Relaxed structures: amorphous Ni65B35

A learned potential made each cell by melting and quenching, and DFT then relaxed it at 0 K.

A cell of the glass, with its volume free (B34Ni63), relaxed in r2SCAN:
97
Lattice="9.5041 0 0 0 9.5041 0 0 0 9.5041" pbc="T T T"
B 5.612 1.315 0.037
B 1.334 7.811 0.214
B 0.031 4.961 0.408
Ni 2.158 1.276 0.604
Ni 8.085 3.252 0.551
Ni 3.259 3.616 0.624
Ni 5.105 5.646 0.625
Ni 7.737 5.92 0.595
Ni 6.189 7.972 0.59
Ni 5.65 3.241 0.737
Ni 3.205 7.276 0.79
Ni 8.809 8.29 1.027
B 1.593 4.5 1.388
Ni 9.231 1.243 1.524
B 3.218 5.419 1.526
Ni 0.95 6.414 1.549
Ni 6.753 1.058 1.593
Ni 4.298 1.601 1.695
Ni 1.518 8.804 1.929
B 6.393 6.626 1.961
Ni 6.771 4.57 2.349
B 7.775 2.659 2.43
Ni 9.292 4.307 2.42
Ni 4.129 8.84 2.368
B 2.609 0.833 2.509
Ni 1.806 2.805 2.562
Ni 4.187 3.979 2.803
B 2.699 7.391 2.806
Ni 4.496 6.407 2.904
Ni 8.39 6.797 2.894
B 9.06 8.92 2.895
B 5.477 0.601 3.035
Ni 6.598 8.411 3.084
B 9.43 2.377 3.244
Ni 2.141 5.287 3.323
Ni 5.912 2.417 3.643
B 6.481 6.433 3.683
Ni 0.942 0.717 3.808
Ni 7.918 1.092 3.797
B 7.81 5.246 3.91
Ni 1.015 7.526 3.934
Ni 3.443 1.684 4.112
B 2.729 3.602 4.232
Ni 8.116 3.424 4.433
B 3.015 6.871 4.519
Ni 2.942 8.869 4.476
Ni 5.871 4.745 4.561
B 4.452 3.326 4.725
Ni 0.114 5.419 4.721
Ni 8.458 8.551 4.762
Ni 5.351 0.112 4.889
Ni 0.966 2.909 4.904
Ni 5.128 7.125 5.143
Ni 3.636 5.14 5.265
B 7.017 2.183 5.425
B 1.976 1.224 5.528
Ni 7.468 6.342 5.615
B 6.701 8.295 5.633
B 0.041 7.271 5.695
B 8.72 4.373 6.146
B 3.458 7.963 6.147
Ni 5.253 2.163 6.21
Ni 3.035 3.014 6.233
Ni 1.833 6.515 6.246
Ni 1.007 9.068 6.232
B 5.536 5.541 6.372
Ni 7.14 0.558 6.462
Ni 3.462 0.42 6.646
Ni 6.802 4.04 6.569
Ni 8.684 2.437 6.743
B 9.317 5.95 6.793
Ni 1.033 4.215 7.022
B 2.88 4.889 7.108
Ni 8.331 8.067 7.152
Ni 5.427 8.433 7.237
B 8.975 0.531 7.314
Ni 4.043 6.456 7.32
Ni 1.403 1.727 7.487
B 5.522 0.812 7.786
Ni 4.713 4.224 7.937
Ni 8.475 4.633 8.146
Ni 6.399 6.262 8.065
Ni 2.458 8.033 8.096
Ni 6.731 2.418 8.246
B 2.59 3.463 8.215
B 2.581 0.416 8.436
Ni 3.955 1.98 8.483
Ni 0.109 6.689 8.678
B 8.996 1.795 8.781
Ni 0.555 9.43 8.842
Ni 7.503 0.228 8.885
B 4.716 7.338 8.926
B 6.602 4.442 8.986
Ni 2.235 5.45 8.961
B 7.744 7.614 8.96
Ni 4.315 9.303 9.318
Ni 0.904 3.233 9.403

A cell of the glass, with its volume free (B34Ni64), relaxed in r2SCAN:
98
Lattice="9.5423 0 0 0 9.5423 0 0 0 9.5423" pbc="T T T"
B 9.385 5.787 0.113
B 0.767 0.196 0.172
Ni 0.357 3.817 0.213
Ni 7.799 7.063 0.199
B 2.787 6.688 0.389
Ni 4.599 7.608 0.539
Ni 0.811 7.75 0.563
Ni 5.221 0.359 0.832
Ni 3.702 2.597 1.071
Ni 6.056 3.243 1.093
B 6.471 8.254 1.143
Ni 2.823 9.5 1.078
Ni 4.332 5.234 1.294
Ni 7.956 4.93 1.364
Ni 1.493 5.605 1.428
B 6.136 6.337 1.407
Ni 8.382 9.373 1.424
Ni 1.207 1.763 1.483
B 2.089 3.653 1.493
B 6.655 1.368 1.713
Ni 8.374 2.451 1.821
B 9.131 6.547 1.765
B 0.976 9.299 1.911
Ni 2.775 7.436 2.328
B 4.187 8.907 2.378
B 4.653 3.597 2.674
Ni 0.523 3.873 2.703
Ni 7.495 7.282 2.738
Ni 6.241 9.317 2.942
Ni 4.43 1.333 2.976
Ni 6.147 4.975 3.022
Ni 5.053 7.138 3.005
Ni 0.507 7.744 3.049
B 7.744 1.017 3.061
B 7.932 3.956 3.175
Ni 2.738 2.95 3.359
B 1.36 5.851 3.44
Ni 2.204 0.33 3.461
B 0.971 2.097 3.515
Ni 6.471 2.553 3.491
Ni 9.452 0.463 3.65
Ni 3.321 5.381 3.572
Ni 8.865 5.64 3.719
Ni 4.057 8.841 4.419
Ni 8.849 2.67 4.475
B 5.473 0.712 4.648
Ni 4.742 3.726 4.715
B 3.992 6.885 4.781
Ni 1.217 4.425 4.889
B 7.398 6.406 4.869
Ni 1.991 7.095 4.917
B 0.977 8.852 4.941
Ni 7.402 0.826 5.019
Ni 8.672 7.963 5.05
Ni 6.283 8.157 5.078
Ni 7.31 4.326 5.191
Ni 3.886 1.608 5.396
Ni 1.487 2.002 5.411
B 2.871 3.462 5.39
Ni 5.565 5.925 5.397
B 6.026 2.423 5.537
B 8.985 3.775 6.149
Ni 3.279 5.294 6.09
Ni 9.185 5.772 6.127
Ni 9.393 0.429 6.33
Ni 2.414 9.379 6.288
B 7.509 8.854 6.513
Ni 5.731 0.59 6.699
Ni 4.442 7.775 6.744
Ni 7.505 2.559 6.939
B 2.564 6.961 6.926
Ni 0.741 7.76 6.896
Ni 5.46 4.103 7.087
Ni 7.31 6.938 7.054
B 3.856 0.997 7.23
Ni 1.005 3.939 7.243
Ni 3.217 2.993 7.302
B 5.526 6.176 7.335
B 7.675 0.676 7.552
B 1.076 9.455 7.886
Ni 8.258 4.659 8.091
B 9.037 6.678 8.095
Ni 3.866 5.97 8.305
Ni 1.401 6.006 8.378
Ni 0.017 1.676 8.524
Ni 2.718 8.189 8.494
Ni 8.794 8.849 8.467
B 4.402 9.363 8.535
Ni 2.468 1.07 8.6
Ni 4.962 1.975 8.6
B 6.502 3.399 8.603
Ni 6.341 8.699 8.575
B 1.659 2.799 8.662
B 4.694 3.94 9.091
Ni 6.132 5.42 9.083
Ni 7.216 1.491 9.277
Ni 2.714 4.269 9.282
B 8.027 3.257 9.538

A cell of the glass, with its volume free (B36Ni66), relaxed in r2SCAN:
102
Lattice="9.6479 0 0 0 9.6479 0 0 0 9.6479" pbc="T T T"
Ni 5.777 7.061 0.118
Ni 2.706 0.813 0.223
Ni 1.544 4.435 0.178
Ni 7.286 9.192 0.188
Ni 3.743 3.148 0.287
Ni 0.116 9.574 0.462
Ni 6.228 1.876 0.597
Ni 4.925 9.354 0.595
B 1.671 8.263 0.739
Ni 5.967 4.308 0.797
Ni 3.922 5.576 0.758
B 8.226 1.189 1.249
Ni 0.607 2.176 1.172
Ni 8.141 3.345 1.163
B 4.333 1.488 1.298
Ni 9.271 5.469 1.455
B 2.67 4.333 1.735
B 7.374 5.345 1.725
Ni 7.474 7.447 1.715
Ni 1.894 6.166 1.799
Ni 3.393 7.928 1.913
B 8.515 9.162 1.965
B 4.44 4.221 2.152
B 5.437 8.099 2.169
Ni 0.332 7.865 2.34
Ni 1.705 0.188 2.369
Ni 2.885 2.444 2.418
Ni 5.548 6.043 2.485
Ni 6.628 0.131 2.631
B 7.325 2.166 2.55
Ni 5.349 2.51 2.808
Ni 0.916 3.991 2.818
Ni 4.222 0.35 2.985
Ni 8.978 1.112 3.149
B 0.559 5.993 3.175
B 1.038 1.969 3.334
Ni 7.111 4.048 3.295
Ni 8.232 6.151 3.543
Ni 3.125 4.75 3.637
B 6.556 7.639 3.612
B 2.829 8.802 3.827
B 5.097 4.387 3.931
Ni 8.296 8.577 3.937
B 2.503 1.107 3.966
B 2.028 3.094 4.249
Ni 2.122 6.939 4.169
Ni 4.58 7.832 4.28
B 0.061 7.298 4.413
B 5.319 1.152 4.493
Ni 7.101 1.818 4.531
Ni 1.02 9.116 4.609
Ni 6.171 5.932 4.713
Ni 3.993 2.757 4.834
Ni 9.202 3.112 4.813
B 7.877 4.831 4.998
Ni 0.367 5.365 5.062
Ni 6.394 9.202 5.298
Ni 3.68 0.415 5.419
Ni 1.428 1.686 5.602
Ni 6.136 3.739 5.633
Ni 4.027 5.653 5.74
Ni 8.75 0.547 5.753
Ni 2.151 4.028 5.995
Ni 7.826 7.077 5.954
B 5.653 7.167 6.114
B 2.116 6.124 6.181
Ni 2.769 8.049 6.222
B 4.696 8.554 6.329
Ni 0.494 7.449 6.392
Ni 5.559 1.49 6.638
B 4.345 3.74 6.561
B 0.733 9.449 6.604
B 0.219 3.397 6.711
Ni 7.885 2.522 6.849
Ni 8.356 4.827 6.854
B 2.353 0.476 7.003
B 7.318 0.568 7.146
Ni 6.126 5.63 7.253
Ni 3.213 2.254 7.565
Ni 0.882 5.46 7.632
B 8.738 6.653 7.716
Ni 6.36 8.455 7.654
Ni 8.757 8.852 7.808
Ni 0.748 1.493 7.9
B 1.626 3.56 7.906
Ni 4.276 7.096 7.885
Ni 4.028 9.551 7.923
Ni 3.359 4.784 7.988
Ni 5.532 3.384 8.188
Ni 1.61 8.815 8.326
B 6.098 0.669 8.549
Ni 9.364 3.536 8.712
Ni 8.155 1.485 8.907
B 7.399 3.415 8.853
B 5.114 5.327 8.887
B 4.603 1.566 8.992
B 7.63 7.459 8.972
Ni 2.287 6.737 9.139
Ni 7.728 5.457 9.219
B 1.825 2.509 9.301
Ni 9.613 7.158 9.462
B 3.406 8.309 9.452

A cell of the glass, with its volume free (B34Ni64), relaxed in r2SCAN:
98
Lattice="9.5591 0 0 0 9.5591 0 0 0 9.5591" pbc="T T T"
Ni 0.648 1.511 0.008
Ni 2.799 6.567 0.039
B 7.078 0.075 0.137
Ni 0.019 7.052 0.152
B 7.916 5.717 0.361
Ni 8.744 3.863 0.632
Ni 3.126 1.579 0.884
B 8.657 0.82 1.108
Ni 6.161 3.947 1.159
Ni 3.51 4.113 1.171
B 4.546 7.135 1.151
Ni 5.667 8.77 1.232
B 4.876 2.429 1.413
Ni 1.152 5.299 1.441
B 1.599 7.387 1.357
Ni 3.233 8.635 1.426
Ni 6.723 1.333 1.821
B 4.784 5.433 1.804
Ni 0.877 9.289 1.788
Ni 6.428 6.449 1.866
Ni 1.025 2.772 2.112
Ni 8.1 8.322 2.125
Ni 8.553 5.674 2.344
B 2.633 0.642 2.534
Ni 3.114 6.217 2.595
Ni 8.174 3.248 2.76
B 2.224 4.32 2.757
B 6.892 4.683 2.906
B 6.489 9.254 3.002
Ni 8.643 0.946 3.143
Ni 3.38 2.634 3.075
Ni 4.629 0.615 3.165
Ni 0.882 7.137 3.206
Ni 5.804 2.986 3.261
Ni 4.95 7.669 3.36
B 0.06 8.866 3.629
B 6.924 7.642 3.732
Ni 5.177 5.262 3.812
B 8.549 7.057 3.8
B 6.785 1.3 3.906
B 0.013 2.501 3.937
Ni 0.493 4.532 3.914
Ni 2.8 8.655 3.925
Ni 1.381 1.014 3.994
B 1.759 2.981 4.094
B 4.459 3.395 4.606
Ni 2.937 4.638 4.67
Ni 7.465 5.336 4.754
B 1.022 8.285 5.028
Ni 6.096 9.187 4.99
B 4.036 0.157 5.142
B 5.908 6.941 5.087
Ni 7.882 2.712 5.17
Ni 5.431 1.845 5.275
Ni 9.181 0.161 5.411
Ni 3.083 1.995 5.444
B 4.316 6.1 5.396
Ni 0.058 6.359 5.381
Ni 2.337 6.798 5.605
Ni 7.751 7.713 5.669
Ni 0.717 2.916 5.81
B 8.983 4.53 5.916
B 1.33 4.917 5.915
B 7.218 0.987 5.984
Ni 4.4 7.937 6.084
Ni 5.32 4.307 6.154
Ni 2.308 9.268 6.32
B 7.34 4.297 6.644
B 4.366 2.568 6.934
Ni 4.623 0.557 7.092
Ni 2.652 3.778 7.063
Ni 6.167 6.49 7.065
Ni 0.407 8.053 7.088
Ni 8.743 1.401 7.297
Ni 6.481 2.465 7.318
Ni 3.823 5.92 7.36
Ni 8.527 5.981 7.544
B 2.66 7.534 7.52
B 8.047 7.851 7.645
Ni 6.816 9.369 7.601
B 0.875 0.466 7.73
B 0.986 2.342 7.735
Ni 1.401 5.805 7.733
Ni 9.072 3.686 7.782
Ni 2.732 1.541 8.032
Ni 6.905 4.547 8.557
Ni 4.52 8.056 8.602
Ni 4.622 3.383 8.671
B 3.166 4.733 8.804
Ni 1.945 8.805 8.91
Ni 8.876 9.179 9.007
B 0.103 5.163 9.116
B 3.712 0.161 9.174
Ni 1.541 3.68 9.227
Ni 7.684 2.009 9.328
Ni 7.043 7.409 9.259
Ni 5.36 1.177 9.373
Ni 5.054 5.713 9.386

A cell of the glass, with its volume free (B36Ni66), relaxed in r2SCAN:
102
Lattice="9.6642 0 0 0 9.6642 0 0 0 9.6642" pbc="T T T"
B 3.206 5.882 0.08
B 6.245 3.826 0.263
Ni 3.787 0.962 0.603
B 0.061 5.894 0.611
Ni 2.693 8.19 0.636
Ni 7.761 5.426 0.713
Ni 8.64 7.754 0.728
Ni 4.069 3.618 0.878
Ni 1.577 2.114 0.972
Ni 5.486 8.675 1.043
B 6.143 6.608 1.087
B 7.693 3.567 1.299
B 2.134 0.164 1.55
Ni 6.091 2.197 1.51
Ni 4.231 6.621 1.538
Ni 0.158 9.662 1.468
Ni 0.161 4.093 1.688
Ni 1.899 5.841 1.661
Ni 8.68 1.97 1.846
B 2.324 3.819 1.851
Ni 5.889 4.766 2.042
Ni 7.384 9.633 2.49
Ni 9.251 6.232 2.633
B 8.88 8.284 2.578
Ni 3.649 2.246 2.675
Ni 7.01 7.237 2.718
Ni 3.611 9.148 2.898
B 2.918 7.024 3.025
B 5.621 8.805 3.042
Ni 1.21 8.115 3.102
Ni 1.566 1.014 3.212
Ni 7.771 3.784 3.242
Ni 3.679 4.832 3.193
B 5.453 3.196 3.305
B 9.186 0.376 3.47
Ni 5.529 1.062 3.614
B 7.576 1.66 3.585
Ni 1.694 3.447 3.62
B 9.645 4.448 3.715
Ni 4.831 7.081 3.756
B 3.366 1.049 4.206
Ni 1.483 5.855 4.235
Ni 9.403 2.355 4.291
Ni 5.977 5.006 4.479
Ni 8.599 8.004 4.469
B 6.81 6.824 4.667
Ni 4.192 3.049 4.923
Ni 8.442 5.505 4.947
Ni 2.811 7.887 4.982
Ni 6.286 8.713 5.037
Ni 6.579 2.668 5.141
B 2.645 4.3 5.14
B 4.085 5.368 5.088
B 0.804 7.564 5.124
Ni 0.801 9.6 5.154
Ni 8.117 0.699 5.369
Ni 2.158 1.91 5.595
Ni 4.584 0.676 5.742
Ni 0.798 3.961 5.906
B 2.697 0.016 5.977
B 7.159 4.424 6.078
Ni 4.887 6.916 6.069
B 0.193 1.756 6.189
Ni 0.558 6.249 6.549
Ni 2.821 5.739 6.582
Ni 7.261 6.974 6.607
B 3.862 8.526 6.634
B 4.929 2.41 6.691
Ni 5.147 4.562 6.738
Ni 8.446 3.008 6.835
Ni 9.295 8.369 6.783
B 7.453 9.102 6.809
B 8.69 5.073 6.915
B 1.315 0.596 7.07
B 6.499 3.131 7.236
Ni 6.563 1.194 7.33
Ni 3.136 3.404 7.295
Ni 1.969 8.294 7.326
Ni 5.544 8.817 7.59
B 1.448 4.661 7.666
B 5.664 6.274 7.716
Ni 3.444 0.866 7.819
Ni 8.976 0.766 7.851
Ni 1.079 2.41 8.062
Ni 7.101 4.807 8.124
Ni 8.864 6.552 8.411
Ni 3.931 7.194 8.359
B 8.198 8.473 8.483
Ni 5.136 2.573 8.719
Ni 9.465 4.33 8.802
B 0.373 8.182 8.787
Ni 1.524 6.426 8.866
Ni 6.623 7.337 9.035
Ni 1.394 0.198 9.115
B 3.006 2.45 9.107
B 4.12 9.012 9.127
B 5.49 0.589 9.151
Ni 7.752 2.593 9.205
Ni 5.148 5.379 9.392
Ni 2.103 4.197 9.474
Ni 7.386 0.22 9.648
B 9.49 1.533 9.649

A cell of the glass, with its volume free (B34Ni64), relaxed in r2SCAN:
98
Lattice="9.5807 0 0 0 9.5807 0 0 0 9.5807" pbc="T T T"
B 1.561 8.851 0.114
Ni 1.004 6.862 0.152
Ni 7.952 3.253 0.417
B 1.736 4.848 0.373
B 8.607 1.304 0.512
Ni 3.697 4.314 0.451
Ni 4.448 6.73 0.488
B 5.493 0.809 0.557
Ni 3.438 0.084 0.742
B 2.954 2.121 0.831
Ni 8.025 6.815 0.775
B 2.752 7.722 0.928
Ni 1.036 1.136 0.961
Ni 7.262 9.38 1.089
Ni 5.595 2.602 1.378
Ni 0.002 4.9 1.493
Ni 6.441 5.049 1.482
B 9.453 2.63 1.66
Ni 1.776 3.343 1.874
Ni 2.519 5.958 1.969
B 9.568 6.816 1.972
Ni 1.178 8.449 2.034
B 4.68 5.846 2.209
B 7.953 3.811 2.268
Ni 6.103 7.402 2.256
Ni 5.238 0.363 2.391
Ni 7.88 1.714 2.499
Ni 3.8 8.009 2.635
Ni 4.042 4.024 2.747
Ni 3.103 1.526 2.834
Ni 8.356 8.119 2.942
B 4.929 2.285 3.229
Ni 8.077 5.638 3.233
B 6.842 9.267 3.203
Ni 0.656 1.181 3.431
B 6.075 5.75 3.471
Ni 9.528 3.455 3.566
Ni 6.467 3.669 3.575
B 2.527 6.986 3.789
B 2.037 2.847 3.923
Ni 0.605 6.878 3.881
B 0.187 8.832 4.018
Ni 1.974 4.825 4.104
Ni 2.115 8.893 4.148
Ni 4.218 6.073 4.188
Ni 6.282 1.393 4.293
B 7.965 2.355 4.478
Ni 4.291 0.164 4.613
B 9.556 5.188 4.558
Ni 5.975 7.883 4.636
Ni 8.189 0.057 4.863
Ni 4.066 3.07 4.886
B 3.766 7.902 5.048
B 0.79 0.259 5.4
Ni 2.333 1.497 5.383
Ni 8.14 4.122 5.389
Ni 8.091 6.805 5.354
Ni 6.029 5.179 5.48
B 6.17 0.124 5.748
Ni 9.564 2.102 5.715
B 3.592 4.899 5.671
Ni 2.32 6.599 5.782
Ni 2.002 3.741 6.204
Ni 0.227 8.208 6.312
Ni 7.327 1.704 6.448
B 6.379 6.969 6.443
Ni 2.591 8.942 6.422
Ni 0.298 5.469 6.484
Ni 4.879 1.436 6.609
Ni 4.943 8.553 6.736
B 7.592 5.631 6.841
Ni 4.435 6.294 6.828
B 9.006 0.399 6.89
B 1.351 2.104 7.174
B 3.079 2.15 7.2
B 0.208 3.559 7.172
Ni 7.367 8.756 7.15
Ni 4.268 3.824 7.255
B 5.989 2.754 7.586
Ni 7.747 3.829 7.639
B 1.226 7.012 7.585
B 3.87 0.114 7.956
Ni 8.699 6.864 8.043
Ni 2.411 5.459 8.101
Ni 9.239 1.894 8.213
Ni 2.019 0.687 8.383
Ni 6.303 6.501 8.398
Ni 2.954 7.892 8.496
B 4.431 5.443 8.553
Ni 6.864 1.368 8.844
Ni 1.971 3.081 8.85
Ni 0.106 4.74 8.754
Ni 4.301 1.945 8.92
Ni 5.862 4.141 8.975
Ni 9.206 9.2 8.98
B 7.399 8.174 9.062
Ni 5.43 8.777 9.077
B 7.704 5.167 9.22
